Relaxed structures from a DFT study of the aqueous equilibrium [Ti(OH)4(H2O)2] + HCO3⁻ + H⁺ ⇌ [Ti(HCO3)(OH)3(H2O)2] + H2O; ligand, in any protonation state: carbonate

They can include metastable forms and fragments. Learned potentials proposed many of the starting structures.

A dissolved species (1 C, 6 H, 7 O and 1 Ti atoms, singlet), relaxed in B3LYP-D4 in a continuum of water:
15
pbc="F F F"
Ti 0.293 0.153 -0.39
O 1.449 -1.464 -0.35
C 1.756 -1.305 0.931
O 1.135 -0.242 1.404
O 2.504 -2.04 1.571
O -1.337 -0.982 0.579
O -0.826 1.713 0.503
O -0.568 -0.318 -1.909
O 1.424 1.428 -0.994
H -2.225 -0.954 0.187
H -1.455 -0.909 1.54
H -0.73 2.619 0.165
H -1.751 1.597 0.776
H -1.062 -1.122 -2.133
H 1.392 1.826 -1.879

A dissolved species (1 C, 8 H, 8 O and 1 Ti atoms, singlet), relaxed in B3LYP-D4 in a continuum of water:
18
pbc="F F F"
Ti -0.988 -0.104 -0.126
O 1.033 -0.515 -0.429
C 1.705 -1.593 -0.273
O 1.269 -2.69 0.109
O 3.022 -1.515 -0.557
O -0.077 0.363 1.863
O -0.234 1.973 -0.523
O -2.492 0.673 0.585
O -1.37 -0.132 -1.929
O -1.252 -1.832 0.323
H 3.241 -0.612 -0.844
H -2.741 1.606 0.506
H 0.044 2.473 0.262
H -0.433 -2.396 0.315
H -1.655 0.679 -2.381
H 0.518 2.016 -1.136
H 0.883 0.507 1.877
H -0.47 1.1 2.358

A dissolved species (1 C, 6 H, 7 O and 1 Ti atoms, singlet), relaxed in B3LYP-D4 in a continuum of water:
15
pbc="F F F"
Ti 1.043 -0.191 0.015
O -2.255 -1.38 0.043
C -1.989 -0.321 -0.549
O -0.852 0.271 -0.556
O -2.974 0.27 -1.242
O 1.74 -1.087 -1.173
O 0.051 -1.595 1.2
O 1.32 1.815 -0.647
O 2.375 0.056 1.294
H -2.642 1.083 -1.663
H 1.913 2.399 -0.146
H 2.156 0.542 2.106
H 0.534 2.337 -0.881
H -0.885 -1.737 0.856
H 0.465 -2.462 1.343

A dissolved species (1 C, 8 H, 8 O and 1 Ti atoms, singlet), relaxed in B3LYP-D4 in a continuum of water:
18
pbc="F F F"
Ti -0.111 -0.032 -0.224
O 0.524 -1.24 -1.74
C -0.55 -1.013 -2.459
O -1.344 -0.187 -1.8
O -0.789 -1.487 -3.568
O 1.843 -0.761 0.502
O -0.766 -1.396 0.835
O -1.838 1.228 0.204
O 0.863 1.449 -0.738
O 0.142 0.913 1.858
H 1.547 1.939 -0.259
H 2.584 -0.48 -0.06
H -2.65 0.946 -0.249
H -2.053 1.296 1.149
H 0.725 0.369 2.412
H 0.551 1.793 1.849
H -0.57 -1.606 1.759
H 1.892 -1.731 0.528

A dissolved species with 12 outer waters (1 C, 32 H, 20 O and 1 Ti atoms, singlet), relaxed in B3LYP-D4 in a continuum of water:
54
pbc="F F F"
Ti -1.568 -0.305 -1.146
O 0.47 -0.66 -1.134
C 1.207 -1.683 -1.302
O 0.821 -2.873 -1.178
O 2.481 -1.466 -1.621
O -1.194 -0.077 0.913
O -0.779 1.807 -1.019
O -3.307 0.208 -0.757
O -1.511 0.005 -2.965
O -1.835 -2.126 -1.095
H 2.643 -0.475 -1.723
H -3.52 1.149 -0.594
H -0.029 1.86 -0.373
H -1.002 -2.649 -1.181
H -0.807 0.568 -3.345
H -0.366 2.046 -1.885
H -0.295 -0.177 1.319
H -1.716 0.554 1.472
O 0.59 1.879 -3.368
H 0.749 2.632 -3.956
H 1.46 1.661 -2.951
O 2.625 -4.932 -1.483
H 2.01 -4.167 -1.388
H 3.502 -4.529 -1.56
O -3.075 2.947 -0.01
H -3.337 3.845 -0.263
H -2.204 2.776 -0.434
O -2.717 1.63 2.352
H -2.902 2.266 1.619
H -2.267 2.139 3.043
O -4.241 -0.746 1.728
H -3.845 -0.014 2.236
H -3.996 -0.509 0.805
O 1.21 -0.524 2.039
H 1.121 -0.328 3.001
H 1.012 -1.489 1.939
O -2.513 -3.008 1.464
H -2.338 -2.766 0.527
H -3.084 -2.269 1.765
O 0.34 -3.109 1.641
H -0.637 -3.037 1.722
H 0.489 -3.169 0.676
O 2.774 1.143 -1.867
H 3.689 1.502 -1.971
H 2.437 1.461 -0.996
O 0.935 0.065 4.727
H 0.987 1.019 4.893
H 0.054 -0.188 5.046
O 1.51 1.784 0.501
H 1.78 2.509 1.085
H 1.502 0.973 1.06
O 5.327 2.078 -2.248
H 5.406 3.041 -2.164
H 5.953 1.727 -1.594

A dissolved species with 12 outer waters (1 C, 32 H, 20 O and 1 Ti atoms, singlet), relaxed in B3LYP-D4 in a continuum of water:
54
pbc="F F F"
Ti -0.641 -0.786 -0.213
O 1.251 -1.607 -0.136
C 1.697 -2.801 -0.022
O 1.017 -3.841 -0.108
O 3.013 -2.916 0.205
O -0.301 -0.86 1.939
O 0.494 1.009 0.004
O -2.184 0.166 0.12
O -0.483 -0.483 -2.054
O -1.325 -2.491 -0.203
H 3.415 -2.01 0.322
H -2.26 1.109 -0.161
H 0.347 1.644 0.74
H -0.623 -3.193 -0.194
H -0.566 0.456 -2.354
H 1.413 1.075 -0.361
H 0.626 -0.648 2.234
H -0.902 -0.252 2.429
O 3.981 -0.443 0.676
H 4.932 -0.313 0.811
H 3.707 0.202 -0.02
O -2.328 0.788 2.816
H -2.796 0.075 3.317
H -2.519 0.594 1.871
O 1.914 3.296 -2.595
H 0.982 2.971 -2.641
H 1.869 4.114 -2.077
O -2.04 2.877 -0.422
H -1.519 3.026 0.401
H -2.794 3.484 -0.381
O -0.644 2.212 -2.699
H -1.17 2.536 -1.929
H -1.154 2.459 -3.486
O -3.468 -1.417 3.953
H -3.354 -2.028 3.182
H -4.425 -1.374 4.101
O -0.501 2.701 1.887
H -1.062 2.139 2.464
H -0.092 3.365 2.462
O 2.057 -0.868 -3.051
H 2.024 -0.578 -3.974
H 1.124 -0.806 -2.73
O -3.073 -3.12 1.831
H -3.898 -3.375 1.392
H -2.461 -2.865 1.097
O 2.193 -0.313 2.792
H 2.859 -0.307 2.064
H 2.224 0.58 3.168
O 2.867 1.08 -1.284
H 2.653 0.396 -1.967
H 2.686 1.944 -1.727
O -1.293 -2.299 -3.94
H -1.007 -1.648 -3.255
H -0.464 -2.658 -4.291

A dissolved species with 12 outer waters (1 C, 30 H, 19 O and 1 Ti atoms, singlet), relaxed in B3LYP-D4 in a continuum of water:
51
pbc="F F F"
Ti 0.569 -0.89 -1.341
O 1.479 -2.395 -0.386
C 1.223 -1.929 0.816
O 0.497 -0.838 0.749
O 1.616 -2.448 1.871
O -1.344 -1.856 -1.028
O -0.624 0.771 -1.336
O 0.39 -1.567 -3.056
O 1.987 0.136 -1.625
H -2.025 -1.788 -1.765
H -1.808 -1.644 -0.203
H -0.186 1.657 -1.187
H -1.467 0.782 -0.793
H -0.265 -2.237 -3.306
H 2.107 0.966 -2.181
O 0.336 0.739 -4.713
H -0.591 1.012 -4.779
H 0.316 -0.091 -4.185
O -4.828 -0.249 -1.311
H -5.349 0.473 -1.694
H -4.155 0.193 -0.738
O 3.565 1.086 2.806
H 3.912 1.708 3.464
H 3.047 0.421 3.328
O -3.158 -1.64 -2.928
H -2.825 -1.065 -3.634
H -3.83 -1.095 -2.441
O -2.803 0.883 0.172
H -2.505 0.425 1.009
H -2.979 1.803 0.424
O 1.978 2.309 -3.108
H 1.452 2.78 -2.43
H 1.323 1.893 -3.719
O -0.212 1.213 3.843
H 0.257 1.607 3.068
H -0.372 1.94 4.463
O 1.213 1.766 1.539
H 2.118 1.668 1.922
H 0.989 0.857 1.239
O -1.781 -0.451 2.257
H -0.97 -0.698 1.759
H -1.432 0.168 2.935
O 0.596 3.067 -0.759
H -0.003 3.803 -0.562
H 0.91 2.725 0.119
O 1.887 -0.71 4.053
H 1.709 -1.333 3.313
H 1.106 -0.119 4.086
O 3.101 -4.784 1.66
H 3.256 -5.069 2.572
H 2.575 -3.956 1.742

A dissolved species with 12 outer waters (1 C, 30 H, 19 O and 1 Ti atoms, singlet), relaxed in B3LYP-D4 in a continuum of water:
51
pbc="F F F"
Ti 0.594 -0.448 -1.199
O 2.049 -1.782 -0.812
C 2.41 -1.183 0.3
O 1.727 -0.084 0.481
O 3.266 -1.617 1.09
O -0.619 -1.453 0.251
O -0.65 1.105 -0.688
O -0.365 -1.468 -2.409
O 1.429 0.607 -2.388
H -1.594 -1.532 0.048
H -0.539 -1.173 1.203
H -0.608 1.943 -1.232
H -0.722 1.385 0.27
H -0.861 -2.261 -2.15
H 1.067 1.094 -3.178
O 2.167 -1.086 3.615
H 2.563 -0.291 4.004
H 2.66 -1.229 2.775
O -4.433 -2.172 2.061
H -5.172 -1.579 2.265
H -3.775 -2.028 2.79
O -2.533 -1.873 3.998
H -1.755 -1.386 3.625
H -2.816 -1.353 4.765
O -0.598 1.938 1.84
H -1.161 2.673 2.126
H 0.335 2.284 1.805
O 2.025 2.448 1.503
H 2.084 2.847 0.602
H 2.092 1.488 1.304
O -1.342 -0.308 -4.702
H -2.293 -0.168 -4.58
H -1.04 -0.764 -3.878
O 0.181 1.883 -4.391
H 0.625 2.155 -5.208
H -0.43 1.134 -4.627
O -3.21 -1.665 -0.313
H -3.699 -1.807 0.539
H -3.528 -0.814 -0.652
O -0.505 3.308 -2.178
H -0.353 2.94 -3.082
H -1.293 3.87 -2.237
O -0.432 -0.634 2.807
H -0.514 0.328 2.615
H 0.495 -0.772 3.127
O 4.462 -4.027 0.424
H 5.044 -4.24 1.169
H 4.041 -3.171 0.672
O 2.14 3.18 -1.19
H 1.252 3.498 -1.45
H 2.134 2.263 -1.53
